Relaxed crystal structures

WFe2Be (Fm-3m), relaxed in r2SCAN:
{"group": "Fm-3m", "cell": {"a": 5.724}, "sites": [["Fe", "8c", 0.25, 0.25, 0.25], ["W", "4b", 0.5, 0.5, 0.5], ["Be", "4a", 0, 0, 0]]}

Fe2TiSi (Fm-3m), no spin, relaxed in r2SCAN:
{"group": "Fm-3m", "cell": {"a": 5.645}, "sites": [["Fe", "8c", 0.25, 0.25, 0.25], ["Ti", "4b", 0.5, 0.5, 0.5], ["Si", "4a", 0, 0, 0]]}

Ti8Fe16AlSi7 (Fm-3m), relaxed in r2SCAN:
{"group": "Fm-3m", "cell": {"a": 11.322}, "sites": [["Al", "4a", 0, 0, 0], ["Si", "4b", 0.5, 0.5, 0.5], ["Si", "24d", 0, 0.25, 0.25], ["Ti", "24e", 0.2502, 0, 0], ["Ti", "8c", 0.25, 0.25, 0.25], ["Fe", "32f", 0.1265, 0.1265, 0.1265], ["Fe", "32f", 0.3753, 0.3753, 0.3753]]}

FeBeSi (I4mm), relaxed in r2SCAN:
{"group": "I4mm", "cell": {"a": 2.795, "c": 7.324}, "sites": [["Fe", "2a", 0, 0, 0], ["Be", "2a", 0, 0, 0.3436], ["Si", "2a", 0, 0, 0.6693]]}

Fe8Be8AlSi7 (I4mm), relaxed in r2SCAN:
{"group": "I4mm", "cell": {"a": 5.593, "c": 14.786}, "sites": [["Fe", "2a", 0, 0, 0], ["Fe", "2a", 0, 0, 0.5033], ["Fe", "4b", 0, 0.5, -0.0003], ["Fe", "8c", 0.2534, 0.2534, 0.2473], ["Be", "2a", 0, 0, 0.1722], ["Be", "2a", 0, 0, 0.6714], ["Be", "4b", 0, 0.5, 0.1721], ["Be", "8c", 0.2539, 0.2539, 0.423], ["Al", "2a", 0, 0, 0.3355], ["Si", "2a", 0, 0, 0.8323], ["Si", "4b", 0, 0.5, 0.3322], ["Si", "8c", 0.2499, 0.2499, 0.5844]]}

TiTa15Fe32Al16 (Im-3m), relaxed in r2SCAN:
{"group": "Im-3m", "cell": {"a": 11.72}, "sites": [["Ti", "2a", 0, 0, 0], ["Ta", "6b", 0, 0.5, 0.5], ["Ta", "24h", 0, 0.2495, 0.2495], ["Al", "12e", 0.2484, 0, 0], ["Al", "12d", 0.25, 0, 0.5], ["Al", "8c", 0.25, 0.25, 0.25], ["Fe", "16f", 0.1248, 0.1248, 0.1248], ["Fe", "48k", 0.125, 0.125, 0.3751]]}

V16Fe32Al15Si (Im-3m), relaxed in r2SCAN:
{"group": "Im-3m", "cell": {"a": 11.299}, "sites": [["Si", "2a", 0, 0, 0], ["Al", "6b", 0, 0.5, 0.5], ["Al", "24h", 0, 0.2499, 0.2499], ["V", "12e", 0.25, 0, 0], ["V", "12d", 0.25, 0, 0.5], ["V", "8c", 0.25, 0.25, 0.25], ["Fe", "16f", 0.1234, 0.1234, 0.1234], ["Fe", "48k", 0.125, 0.125, 0.3747]]}

V15WFe32Al16 (Im-3m), relaxed in r2SCAN:
{"group": "Im-3m", "cell": {"a": 11.331}, "sites": [["W", "2a", 0, 0, 0], ["V", "6b", 0, 0.5, 0.5], ["V", "24h", 0, 0.2508, 0.2508], ["Al", "12e", 0.2516, 0, 0], ["Al", "12d", 0.25, 0, 0.5], ["Al", "8c", 0.25, 0.25, 0.25], ["Fe", "16f", 0.1258, 0.1258, 0.1258], ["Fe", "48k", 0.1251, 0.1251, 0.3751]]}
